Relaxed point defects in MgSiLi2Te4 (I-42m)

Each is one defect in a periodic cell, named by the atoms that it adds and removes. Nearby atoms may have rearranged, and its site needn't be the most stable one. Unless it was free, the lattice is the bulk crystal's, which may come from another functional.

Li in place of one Te atom (Li13Mg6Si6Te23, charge -2, atomic moments summing to 0.3 μB), loosely relaxed in r2SCAN+rVV10:
48
Lattice="3.0906 -9.2718 -6.2466 3.0906 9.2718 -6.2466 9.2718 -3.0906 6.2466" pbc="T T T"
Li 6.141 -3.109 -9.493
Li 6.037 2.569 -9.417
Li 9.003 -0.058 -9.248
Te 4.704 -4.775 -7.962
Te 7.474 -1.537 -7.686
Te 4.583 1.247 -7.611
Si 5.988 -6.422 -6.456
Mg 9.354 -3.097 -6.275
Mg 9.228 2.937 -6.302
Si 6.088 -0.12 -6.128
Mg 3.099 3.178 -6.135
Mg 3.706 -8.599 -5.793
Te 7.624 -4.881 -4.992
Te 4.827 4.888 -4.786
Te 13.82 -4.666 -4.74
Te 10.948 -1.434 -4.666
Te 7.566 1.307 -4.655
Te 4.693 -1.6 -4.62
Li 5.832 -6.489 -3.827
Li 9.171 -6.267 -3.216
Li 6.227 -3.389 -3.189
Li 2.986 -0.048 -3.169
Li 6.231 3.221 -3.247
Li 12.275 -3.237 -3.105
Li 9.28 -0.041 -3.047
Te 4.616 -5.096 -1.883
Te 4.534 1.709 -1.82
Te 7.76 -1.763 -1.598
Te 7.939 4.574 -1.613
Te 7.792 -7.944 -1.548
Te 10.578 -4.65 -1.53
Te 10.721 1.712 -1.543
Te 1.417 -1.245 -1.367
Te 10.899 -10.783 -1.318
Si 3.149 -2.896 -0.26
Mg 6.101 0.081 -0.137
Si 9.338 -9.323 0.008
Mg 12.348 -6.322 -0.036
Si 9.179 -3.157 -0.039
Si 9.342 3.188 -0.001
Te 7.837 1.697 1.405
Te 7.729 -4.544 1.495
Te 10.594 -1.702 1.462
Te 10.744 -7.936 1.642
Te 4.44 -1.363 1.553
Li 6.223 -2.855 3.082
Li 9.126 -0.034 3.061
Li 9.331 -6.005 3.19

Li in place of one Si atom (Li13Mg6Si5Te24, charge -3), relaxed in r2SCAN+rVV10:
48
Lattice="3.0906 -9.2718 -6.2466 3.0906 9.2718 -6.2466 9.2718 -3.0906 6.2466" pbc="T T T"
Mg 6.145 -0.023 -12.255
Li 6.281 -3.193 -9.37
Li 9.324 -0.104 -9.397
Li 6.075 3.182 -9.377
Te 7.634 -1.478 -7.989
Te 4.693 1.492 -7.976
Te 4.725 -4.771 -7.782
Mg 9.14 -2.976 -6.4
Si 6.163 -6.175 -6.256
Li 6.159 -0.002 -6.264
Si 12.327 0.01 -6.265
Mg 3.232 2.991 -6.349
Mg 3.172 -2.983 -6.179
Si 6.206 6.143 -6.224
Mg 9.187 2.961 -6.07
Te 7.612 -4.751 -4.752
Te 10.865 -1.396 -4.795
Te 4.826 4.686 -4.714
Te 4.792 -7.551 -4.632
Te 13.713 -4.815 -4.533
Te 4.656 -1.494 -4.549
Te 7.671 1.421 -4.515
Li 9.264 -6.181 -3.14
Li 6.078 -3.152 -3.145
Li 12.27 -2.948 -3.134
Li 2.99 -0.106 -3.125
Li 9.399 0.126 -3.09
Li 6.329 3.118 -3.092
Te 7.924 -1.706 -1.665
Te 7.832 -7.842 -1.559
Te 10.697 -4.504 -1.556
Te 4.44 1.715 -1.633
Te 10.717 -10.737 -1.464
Te 4.53 -4.572 -1.465
Te 1.605 -1.659 -1.389
Te 10.77 1.723 -1.413
Te 7.888 4.556 -1.437
Mg 6.197 -0.003 -0.241
Si 9.284 -3.081 -0.032
Si 9.281 3.102 0.058
Te 10.666 -7.793 1.439
Te 4.614 -1.641 1.429
Te 7.863 -4.488 1.512
Te 10.694 -1.651 1.501
Te 7.792 1.613 1.479
Li 9.291 -6.161 3.128
Li 6.183 -3.092 3.125
Li 9.24 -0.031 3.117

Mg in place of one Te atom (Li12Mg7Si6Te23, charge +2), relaxed in r2SCAN+rVV10:
48
Lattice="3.0906 -9.2718 -6.2466 3.0906 9.2718 -6.2466 9.2718 -3.0906 6.2466" pbc="T T T"
Li 6.155 -2.929 -9.371
Li 9.336 0.038 -9.028
Li 6.231 3.119 -8.957
Te 4.831 -4.718 -7.885
Te 7.604 -1.428 -7.669
Te 4.772 1.381 -7.622
Mg 4.279 -8.008 -6.775
Si 6.131 -6.291 -6.292
Mg 3.214 -3.137 -6.253
Mg 9.215 -3.145 -6.099
Si 12.447 -0.074 -6.073
Si 6.213 -0.028 -6.107
Mg 9.296 3.096 -6.073
Mg 3.169 3.153 -6.102
Te 7.508 -4.913 -4.659
Te 13.724 -4.731 -4.739
Te 4.829 -1.508 -4.625
Te 10.99 -1.467 -4.603
Te 7.655 1.384 -4.594
Te 4.782 4.934 -4.622
Li 3.245 0.032 -3.18
Li 6.346 3.266 -3.229
Li 6.293 -3.117 -3.063
Li 9.289 -6.133 -3.036
Li 12.381 -3.128 -2.982
Li 9.402 0.039 -3.033
Te 4.618 1.859 -1.737
Te 7.979 -1.689 -1.486
Te 1.643 -1.434 -1.48
Te 7.946 4.581 -1.467
Te 10.853 -10.723 -1.435
Te 10.701 -4.524 -1.366
Te 4.575 -4.34 -1.352
Te 10.756 1.802 -1.434
Te 8.011 -7.823 -1.33
Mg 11.059 4.896 -1.262
Mg 6.157 0.067 -0.253
Si 9.343 -3.042 0.138
Si 3.062 -2.926 0.1
Si 9.172 3.033 0.158
Te 4.401 -1.305 1.484
Te 7.678 1.616 1.528
Te 10.985 -8.042 1.599
Te 7.874 -4.443 1.735
Te 10.727 -1.601 1.675
Li 9.54 -6.228 2.974
Li 6.069 -2.808 2.988
Li 9.224 0.127 3.085

Mg in place of one Te atom (Li12Mg7Si6Te23, charge -2), relaxed in r2SCAN+rVV10:
48
Lattice="3.0906 -9.2718 -6.2466 3.0906 9.2718 -6.2466 9.2718 -3.0906 6.2466" pbc="T T T"
Li 6.181 -3.043 -9.451
Li 8.904 -0.249 -9.414
Li 5.911 2.683 -9.384
Te 4.769 -4.736 -7.954
Te 7.498 -1.541 -7.608
Te 4.583 1.286 -7.572
Si 6.167 -6.213 -6.387
Mg 3.169 -3.148 -6.283
Mg 9.486 -2.968 -6.203
Si 6.13 -0.057 -6.111
Mg 3.039 3.143 -6.11
Mg 3.552 -8.782 -5.451
Te 7.741 -4.692 -4.91
Te 13.814 -4.673 -4.694
Te 11.069 -1.301 -4.668
Te 7.625 1.407 -4.699
Te 4.799 4.841 -4.747
Te 4.734 -1.509 -4.582
Mg 5.61 -6.747 -3.843
Li 9.17 -6.196 -3.199
Li 6.257 -3.279 -3.16
Li 6.271 3.214 -3.195
Li 12.283 -3.167 -3.106
Li 3.003 -0.023 -3.071
Li 9.297 -0.009 -3.086
Te 7.611 -7.907 -1.804
Te 4.469 -4.801 -1.808
Te 4.584 1.728 -1.738
Te 7.818 -1.72 -1.565
Te 7.948 4.599 -1.568
Te 10.628 -4.61 -1.522
Te 10.732 1.707 -1.521
Te 11.044 -10.893 -1.279
Te 1.427 -1.292 -1.293
Mg 6.129 -6.269 -0.186
Si 3.024 -2.967 -0.191
Si 9.43 -9.277 -0.129
Mg 6.134 0.062 -0.089
Si 9.218 -3.151 -0.02
Si 9.332 3.168 0.024
Te 7.749 -4.585 1.447
Te 10.601 -1.718 1.533
Te 4.478 -1.585 1.483
Te 7.831 1.686 1.479
Te 10.809 -7.847 1.565
Li 6.34 -2.931 3.14
Li 9.164 -0.044 3.141
Li 9.36 -6.034 3.173

Mg in place of one Te atom (Li12Mg7Si6Te23, charge +3, atomic moments summing to 0.4 μB), relaxed in r2SCAN+rVV10:
48
Lattice="3.0906 -9.2718 -6.2466 3.0906 9.2718 -6.2466 9.2718 -3.0906 6.2466" pbc="T T T"
Li 6.109 -3.003 -9.374
Li 9.319 -0.006 -8.989
Li 6.237 3.037 -8.957
Te 4.764 -4.79 -7.727
Te 7.554 -1.474 -7.683
Te 4.754 1.341 -7.581
Si 6.389 -6.053 -6.256
Mg 9.341 -3.038 -6.178
Mg 3.142 -3.102 -6.075
Si 6.224 -0.05 -6.09
Si 12.485 -0.048 -6.075
Mg 3.19 3.187 -6.142
Mg 9.28 3.09 -6.022
Te 13.657 -4.791 -4.687
Te 7.698 -4.761 -4.604
Te 4.914 -1.559 -4.567
Te 11.047 -1.459 -4.608
Te 7.648 1.345 -4.554
Te 4.766 4.931 -4.625
Li 3.2 -0.103 -3.305
Li 6.323 3.251 -3.254
Li 12.365 -3.138 -2.963
Li 9.444 0.02 -3.045
Li 9.331 -6.154 -2.932
Li 6.309 -3.153 -2.947
Te 4.517 1.798 -1.708
Te 10.842 -10.707 -1.466
Te 8.023 -1.693 -1.469
Te 1.622 -1.476 -1.52
Mg 1.429 1.466 -1.461
Te 7.942 4.571 -1.514
Te 10.73 1.792 -1.426
Te 7.981 -7.825 -1.299
Te 10.726 -4.511 -1.279
Te 4.546 -4.386 -1.328
Mg 11.103 4.965 -1.148
Mg 6.149 -0.034 -0.243
Si 3.046 -2.925 0.09
Si 9.134 3.027 0.132
Si 9.301 -3.071 0.194
Te 4.364 -1.308 1.482
Te 7.571 1.648 1.463
Te 10.949 -8.04 1.683
Te 10.721 -1.563 1.706
Te 7.835 -4.419 1.785
Li 9.46 -6.245 3.006
Li 6.051 -2.758 3.017
Li 9.087 0.182 2.982

Mg in place of one Te atom (Li12Mg7Si6Te23, charge +1, atomic moments summing to 0.4 μB), relaxed in r2SCAN+rVV10:
48
Lattice="3.0906 -9.2718 -6.2466 3.0906 9.2718 -6.2466 9.2718 -3.0906 6.2466" pbc="T T T"
Li 6.182 -3.007 -9.384
Li 9.298 0.083 -9.077
Li 6.312 3.07 -9.049
Te 4.807 -4.725 -7.853
Te 7.592 -1.422 -7.695
Te 4.8 1.372 -7.68
Mg 4.313 -7.977 -6.731
Si 6.154 -6.251 -6.241
Mg 3.181 -3.142 -6.212
Mg 3.195 3.164 -6.189
Mg 9.275 -3.083 -6.148
Si 6.202 -0.031 -6.118
Si 12.427 -0.013 -6.094
Mg 9.282 3.096 -6.084
Te 7.59 -4.835 -4.708
Te 13.702 -4.792 -4.698
Te 4.813 -1.494 -4.611
Te 10.983 -1.442 -4.595
Te 7.637 1.373 -4.593
Te 4.805 4.872 -4.648
Li 3.157 0.034 -3.179
Li 6.324 3.233 -3.195
Li 6.297 -3.149 -3.066
Li 9.248 -6.139 -3.023
Li 12.362 -3.129 -3.01
Li 9.382 0.032 -3.036
Te 4.582 1.831 -1.706
Te 7.944 -1.674 -1.496
Te 10.744 1.818 -1.467
Te 7.969 4.576 -1.478
Te 10.704 -4.531 -1.386
Te 4.639 -4.444 -1.378
Te 1.574 -1.344 -1.383
Te 10.936 -10.775 -1.334
Te 7.913 -7.768 -1.336
Mg 11.079 4.921 -1.207
Mg 6.111 0.036 -0.203
Si 3.103 -2.972 0.055
Si 9.331 -3.039 0.101
Si 9.16 3.009 0.16
Te 4.42 -1.375 1.543
Te 7.67 1.59 1.543
Te 10.746 -1.573 1.581
Te 10.933 -7.981 1.669
Te 7.874 -4.43 1.694
Li 9.553 -6.121 3.014
Li 6.179 -2.765 3.023
Li 9.225 0.052 3.098

Mg in place of one Te atom (Li12Mg7Si6Te23, charge -1, atomic moments summing to 0.4 μB), relaxed in r2SCAN+rVV10:
48
Lattice="3.0906 -9.2718 -6.2466 3.0906 9.2718 -6.2466 9.2718 -3.0906 6.2466" pbc="T T T"
Li 6.194 -3.064 -9.456
Li 9.003 -0.231 -9.324
Li 5.94 2.757 -9.312
Te 4.76 -4.754 -7.976
Te 7.492 -1.546 -7.625
Te 4.589 1.279 -7.601
Si 6.085 -6.305 -6.435
Mg 3.157 -3.152 -6.314
Mg 9.423 -3.011 -6.189
Si 6.119 -0.066 -6.124
Mg 3.045 3.133 -6.12
Mg 3.453 -8.888 -5.655
Te 7.649 -4.777 -4.909
Te 13.828 -4.669 -4.68
Te 7.613 1.399 -4.717
Te 4.821 4.831 -4.735
Te 4.726 -1.526 -4.61
Te 11.019 -1.329 -4.647
Mg 5.701 -6.663 -3.789
Li 9.182 -6.213 -3.192
Li 6.235 -3.259 -3.156
Li 6.305 3.214 -3.19
Li 12.272 -3.174 -3.101
Li 3.035 -0.02 -3.117
Li 9.285 0.027 -3.066
Te 4.581 1.731 -1.768
Te 7.727 -7.971 -1.695
Te 4.424 -4.717 -1.732
Te 7.825 -1.724 -1.584
Te 7.949 4.619 -1.553
Te 10.614 -4.609 -1.531
Te 10.747 1.73 -1.518
Te 10.952 -10.794 -1.305
Te 1.529 -1.366 -1.329
Mg 6.122 -6.278 -0.184
Si 3.078 -2.972 -0.106
Mg 6.165 0.084 -0.129
Si 9.393 -9.268 -0.024
Si 9.212 -3.149 -0.023
Si 9.348 3.189 0.007
Te 7.744 -4.584 1.448
Te 10.595 -1.72 1.534
Te 4.507 -1.531 1.497
Te 7.848 1.725 1.454
Te 10.809 -7.85 1.585
Li 6.319 -2.934 3.122
Li 9.157 -0.014 3.096
Li 9.351 -6.033 3.159

Mg in place of one Te atom (Li12Mg7Si6Te23, charge -3, atomic moments summing to 0.6 μB), relaxed in r2SCAN+rVV10:
48
Lattice="3.0906 -9.2718 -6.2466 3.0906 9.2718 -6.2466 9.2718 -3.0906 6.2466" pbc="T T T"
Li 8.719 -0.269 -9.571
Li 6.15 -3.058 -9.438
Li 5.924 2.538 -9.43
Te 4.77 -4.721 -7.891
Te 7.489 -1.526 -7.626
Te 4.553 1.268 -7.561
Si 6.274 -6.122 -6.344
Mg 9.576 -2.859 -6.261
Mg 3.179 -3.172 -6.161
Si 6.142 -0.043 -6.114
Mg 3.041 3.151 -6.093
Mg 3.485 -8.783 -5.569
Te 7.868 -4.578 -4.967
Te 13.815 -4.666 -4.708
Te 7.666 1.434 -4.745
Te 4.771 4.825 -4.713
Te 11.081 -1.299 -4.581
Te 4.775 -1.475 -4.54
Mg 5.548 -6.836 -3.948
Li 9.132 -6.174 -3.233
Li 6.307 -3.309 -3.206
Li 6.28 3.204 -3.208
Li 12.25 -3.23 -3.073
Li 9.252 -0.029 -3.06
Li 3.013 0.001 -3.045
Te 7.475 -7.928 -2.07
Te 4.536 -4.936 -2.025
Te 4.614 1.737 -1.696
Te 7.972 4.603 -1.593
Te 10.618 -4.678 -1.462
Te 7.78 -1.738 -1.513
Te 10.715 1.699 -1.512
Te 10.94 -10.773 -1.253
Te 1.48 -1.316 -1.285
Mg 6.172 -6.293 -0.315
Si 3.111 -3.005 -0.176
Si 9.375 -9.104 -0.039
Si 9.206 -3.179 0.005
Mg 6.098 0.046 0.007
Si 9.324 3.173 0.022
Te 7.732 -4.632 1.446
Te 10.586 -1.724 1.549
Te 7.843 1.703 1.503
Te 4.481 -1.577 1.593
Te 10.883 -7.83 1.732
Li 9.383 -6.02 3.223
Li 6.372 -2.904 3.153
Li 9.167 -0.032 3.178

Si in place of one Te atom (Li12Mg6Si7Te23, charge -2), relaxed in r2SCAN+rVV10:
48
Lattice="3.0906 -9.2718 -6.2466 3.0906 9.2718 -6.2466 9.2718 -3.0906 6.2466" pbc="T T T"
Li 6.052 2.952 -9.554
Li 6.121 -3.176 -9.367
Te 7.534 -1.422 -7.838
Te 4.676 1.394 -7.773
Te 4.796 -4.796 -7.708
Mg 9.318 -3.042 -6.342
Si 6.149 -0.012 -6.277
Mg 3.135 -3.134 -6.243
Mg 3.065 3.062 -6.174
Si 6.065 -6.281 -5.934
Mg 3.455 -8.913 -5.824
Te 7.716 -4.646 -4.774
Te 10.952 -1.376 -4.755
Te 7.628 1.449 -4.837
Te 13.842 -4.723 -4.708
Te 4.757 -1.394 -4.684
Te 4.795 4.736 -4.696
Si 4.971 -7.392 -4.333
Li 6.077 -9.377 -3.339
Li 9.224 -6.163 -3.177
Li 6.203 -3.149 -3.156
Li 12.311 -3.122 -3.181
Li 9.26 0.031 -3.158
Li 6.203 3.031 -3.105
Li 3.102 0.017 -3.016
Te 7.836 -8.016 -1.742
Te 4.327 -4.542 -1.732
Te 7.938 4.504 -1.582
Te 10.688 -4.541 -1.537
Te 7.829 -1.649 -1.537
Te 4.493 1.733 -1.461
Te 10.719 1.672 -1.513
Te 10.815 -10.748 -1.396
Te 1.6 -1.563 -1.39
Mg 6.091 -6.275 -0.405
Si 9.306 -9.234 -0.058
Si 3.097 -3.091 -0.041
Si 9.234 -3.125 -0.039
Mg 6.129 0.046 0.016
Si 9.325 3.127 0.03
Te 7.744 -4.629 1.331
Te 10.627 -7.783 1.544
Te 7.891 1.684 1.54
Te 4.577 -1.768 1.551
Te 10.62 -1.737 1.572
Li 9.241 -6.055 3.148
Li 6.358 -3.112 3.132
Li 9.275 0.016 3.206

Si in place of one Li atom (Li11Mg6Si7Te24, charge +3), relaxed in r2SCAN+rVV10:
48
Lattice="3.0906 -9.2718 -6.2466 3.0906 9.2718 -6.2466 9.2718 -3.0906 6.2466" pbc="T T T"
Li 6.238 -3.163 -9.346
Te 4.81 1.51 -7.952
Te 7.654 -1.388 -7.822
Te 4.727 -4.729 -7.721
Mg 3.219 -2.905 -6.274
Si 6.361 0.109 -6.307
Si 6.174 -6.023 -6.161
Mg 9.27 -3.079 -6.191
Si 12.442 -0.184 -6.216
Si 6.053 6.131 -6.235
Te 4.751 -1.09 -4.807
Te 7.654 1.573 -4.775
Te 4.704 4.634 -4.781
Te 13.743 -4.942 -4.669
Te 7.572 -4.695 -4.577
Te 10.95 -1.4 -4.635
Te 4.733 -7.582 -4.543
Li 12.373 -3.165 -3.261
Li 6.057 -2.912 -3.328
Li 9.385 -6.128 -3.156
Li 9.11 -0.043 -3.157
Si 3.128 -6.161 -3.125
Li 2.995 0.14 -3.111
Li 9.28 6.055 -3.087
Li 6.398 -9.326 -3.02
Li 6.069 3.013 -3.025
Li 12.331 3.091 -3.034
Te 4.512 -4.546 -1.66
Te 10.517 1.696 -1.668
Te 7.75 -1.751 -1.568
Te 10.783 -10.809 -1.485
Te 8.132 -7.883 -1.485
Te 10.738 -4.446 -1.536
Te 1.675 -1.668 -1.539
Te 7.757 4.499 -1.499
Te 4.354 1.651 -1.343
Mg 12.166 0.126 -0.114
Mg 6.395 -6.257 -0.031
Si 9.26 -3.066 -0.036
Mg 6.162 -0.058 0.025
Si 9.167 3.04 -0.015
Mg 12.271 5.986 0.083
Te 7.922 -4.534 1.512
Te 4.513 -1.844 1.489
Te 10.661 -1.61 1.454
Te 7.808 1.609 1.537
Te 10.822 -7.878 1.631
Li 9.269 -0.005 3.131

Mg in place of one Li atom (Li31Mg17Si16Te64, charge +1), relaxed in r2SCAN+rVV10:
128
Lattice="12.3624 12.3624 0 -12.3624 12.3624 0 0 12.3624 12.4932" pbc="T T T"
Si -3.092 9.274 -0.001
Mg -6.166 12.359 0.004
Mg 0.001 12.368 0.004
Mg -0.001 18.534 0.004
Mg 6.171 18.538 0.002
Te -1.699 4.568 1.499
Te -4.512 7.853 1.529
Te 1.671 7.878 1.538
Te -7.855 10.683 1.528
Te -1.684 10.689 1.536
Te 4.503 10.694 1.537
Te -10.665 13.97 1.498
Te -4.508 14.038 1.536
Te 1.671 14.041 1.538
Te 7.853 14.036 1.542
Te -7.861 16.87 1.544
Te -1.682 16.863 1.538
Te 4.497 16.865 1.533
Te -4.513 20.211 1.538
Te 1.676 20.214 1.535
Te -1.681 23.025 1.536
Mg 0.001 3.091 3.121
Li 3.116 6.228 3.09
Li -6.18 9.274 3.122
Li -0.005 9.292 3.122
Li 6.179 9.278 3.118
Li -9.229 12.342 3.147
Li 9.245 12.327 3.086
Li -3.088 12.372 3.122
Li 3.085 12.368 3.119
Li -6.165 15.462 3.121
Li -0.001 15.458 3.121
Li 6.161 15.453 3.118
Li -3.083 18.548 3.12
Li 3.09 18.543 3.121
Li 9.236 18.565 3.149
Li 0.003 21.625 3.12
Te -1.413 7.593 4.696
Te -4.754 10.943 4.703
Te 1.419 10.946 4.707
Te -7.568 13.779 4.702
Te -1.406 13.775 4.704
Te 4.765 13.772 4.707
Te -4.754 17.132 4.706
Te 1.417 17.129 4.705
Te 7.577 17.126 4.702
Te -10.879 17.152 4.739
Te -7.59 19.964 4.714
Te -1.407 19.958 4.705
Te 4.763 19.962 4.703
Te -4.762 23.304 4.714
Te 1.423 23.312 4.697
Te -1.481 26.117 4.742
Mg 3.089 9.28 6.241
Si -6.166 12.351 6.248
Si -0.002 12.356 6.244
Si 6.171 12.353 6.245
Mg -3.081 15.451 6.239
Mg 3.082 15.451 6.239
Si -6.169 18.543 6.243
Si 0.003 18.539 6.244
Si 6.165 18.547 6.247
Mg -3.087 21.622 6.239
Mg -9.198 15.42 6.282
Mg 9.197 15.485 6.284
Si 12.323 18.55 6.26
Mg 3.099 21.627 6.254
Mg 9.263 21.638 6.252
Si 0.036 24.709 6.258
Te -1.415 10.938 7.782
Te -4.761 13.779 7.779
Te 1.411 13.773 7.779
Te -7.586 17.142 7.799
Te -1.419 17.129 7.78
Te 4.752 17.126 7.779
Te -10.955 19.939 7.772
Te -4.766 19.962 7.786
Te 1.406 19.965 7.782
Te 7.589 19.953 7.779
Te -7.604 23.305 7.788
Te -1.418 23.326 7.773
Te 4.763 23.314 7.782
Te -4.784 26.127 7.799
Te 1.414 26.156 7.782
Te -1.426 29.473 7.786
Li 0.004 15.459 9.347
Li -3.092 12.358 9.358
Li 3.086 12.369 9.359
Li -6.168 15.455 9.37
Li 6.171 15.462 9.37
Li -3.087 18.547 9.358
Li 9.261 18.548 9.373
Li 3.091 18.559 9.359
Li -6.179 21.639 9.367
Li 6.182 21.639 9.365
Li 12.36 21.628 9.365
Li 0.006 21.652 9.363
Li -3.09 24.734 9.377
Li 3.096 24.732 9.372
Li 0 27.82 9.388
Li 3.088 30.907 9.377
Te -1.653 14.031 10.948
Te 1.669 16.873 10.95
Te -7.846 20.214 10.948
Te -1.68 20.23 10.936
Te -10.668 23.036 10.936
Te -4.501 23.048 10.948
Te -4.481 16.866 10.962
Te 4.508 20.219 10.954
Te 7.864 23.047 10.953
Te 1.679 23.059 10.955
Te -7.864 26.396 10.964
Te -1.672 26.398 10.957
Te 4.516 26.404 10.951
Te -4.507 29.226 10.952
Te 1.679 29.232 10.955
Te -1.669 32.57 10.955
Si 3.107 15.484 12.474
Mg 0.036 18.613 12.451
Mg 6.189 18.551 12.481
Si 3.099 21.645 12.486
Mg 12.33 24.649 12.452
Mg 6.174 24.715 12.479
Si -3.09 27.812 12.491
Si 3.089 27.808 12.49
Si 9.262 27.772 12.474
Si -3.099 33.976 12.485
Si 3.096 33.981 12.49

One interstitial Li atom (Li33Mg16Si16Te64, charge +1), relaxed in r2SCAN+rVV10:
129
Lattice="12.3624 12.3624 0 -12.3624 12.3624 0 0 12.3624 12.4932" pbc="T T T"
Mg 0.005 12.335 0.011
Mg 6.176 12.385 0.012
Te -1.683 4.505 1.539
Te -4.509 7.856 1.539
Te 1.662 7.859 1.532
Te -7.856 10.691 1.546
Te -1.684 10.681 1.539
Te 4.504 10.684 1.528
Te -10.699 14.033 1.546
Te 1.664 14.04 1.528
Te 7.853 14.043 1.54
Te -1.653 16.851 1.508
Te 4.507 16.865 1.531
Te -4.542 20.232 1.51
Te -4.517 14.013 1.556
Te -7.896 16.843 1.568
Te 1.702 20.242 1.568
Te -1.678 23.072 1.558
Li -0.007 3.102 3.122
Li -3.09 6.187 3.12
Li 3.07 6.196 3.131
Li -6.177 9.272 3.122
Li -0.006 9.276 3.126
Li -3.079 12.344 3.138
Li -9.272 12.367 3.125
Li 3.09 12.369 3.12
Li 9.259 12.392 3.14
Li -6.191 15.453 3.135
Li 6.183 15.461 3.127
Li 3.111 18.539 3.132
Li 0.006 21.645 3.136
Li 6.147 9.292 3.16
Li 0.028 15.444 3.159
Li -3.091 18.549 3.183
Te -1.413 7.593 4.708
Te -4.767 10.943 4.706
Te 1.422 10.945 4.704
Te -7.596 13.774 4.706
Te -1.417 13.774 4.712
Te 4.769 13.778 4.704
Te -10.946 17.124 4.709
Te -4.765 17.113 4.709
Te 1.427 17.136 4.709
Te 7.605 17.132 4.709
Te -7.6 19.948 4.709
Te -1.408 19.971 4.708
Te 4.774 19.961 4.708
Te -4.757 23.311 4.713
Te 1.424 23.31 4.708
Te -1.404 26.142 4.705
Si 0.001 6.177 6.24
Mg -3.09 9.274 6.234
Mg 3.09 9.273 6.243
Si -6.182 12.358 6.242
Si 0.009 12.358 6.244
Si 6.172 12.357 6.244
Mg -9.273 15.449 6.244
Mg 3.089 15.447 6.243
Mg 9.271 15.446 6.233
Si -6.182 18.536 6.246
Si -0.001 18.539 6.245
Si 6.18 18.538 6.241
Mg 3.09 21.631 6.244
Si 0 24.718 6.243
Mg -3.089 15.446 6.255
Mg -3.093 21.635 6.255
Te -1.426 10.95 7.775
Te -4.778 13.779 7.781
Te 1.411 13.778 7.783
Te -7.597 17.122 7.779
Te -1.424 17.132 7.78
Te 4.752 17.135 7.777
Te -10.943 19.948 7.778
Te -4.771 19.952 7.78
Te 1.403 19.961 7.779
Te 7.586 19.97 7.778
Te -7.604 23.306 7.782
Te -1.414 23.305 7.781
Te 4.759 23.312 7.779
Te -4.766 26.135 7.774
Te 1.413 26.133 7.78
Te -1.414 29.478 7.776
Li 0.033 9.293 9.325
Li -3.079 12.393 9.348
Li 6.149 15.441 9.324
Li 9.271 18.549 9.301
Li -3.105 24.705 9.348
Li 0.007 27.813 9.349
Li 3.088 12.368 9.366
Li -6.174 15.463 9.365
Li -0.003 15.461 9.36
Li -3.092 18.55 9.368
Li 3.068 18.541 9.354
Li -9.25 18.558 9.355
Li -6.177 21.638 9.36
Li -0.006 21.635 9.365
Li 6.177 21.648 9.35
Li 3.09 24.729 9.362
Te -4.498 16.868 10.948
Te 4.475 20.248 10.917
Te -4.501 23.043 10.949
Te 1.67 23.057 10.942
Te 7.86 23.073 10.932
Te -1.667 26.375 10.929
Te 4.52 26.391 10.943
Te 1.716 29.201 10.915
Te -1.67 14.042 10.95
Te 1.672 16.867 10.954
Te -7.842 20.219 10.956
Te -1.673 20.218 10.95
Te -10.687 23.046 10.959
Te -7.846 26.401 10.959
Te -4.531 29.215 10.972
Te -1.641 32.595 10.975
Mg 0.008 12.385 12.479
Si 3.069 15.437 12.488
Si -3.09 15.454 12.491
Mg -6.166 18.54 12.491
Mg -0.014 18.541 12.491
Mg 6.007 18.541 12.486
Si -9.25 21.639 12.488
Si -3.092 21.624 12.491
Si 3.067 21.643 12.491
Si 9.272 21.714 12.491
Mg -6.189 24.696 12.478
Si -3.093 27.722 12.488
Si 3.113 27.797 12.491
Li -3.092 30.906 12.49
Mg 0.172 30.9 12.487
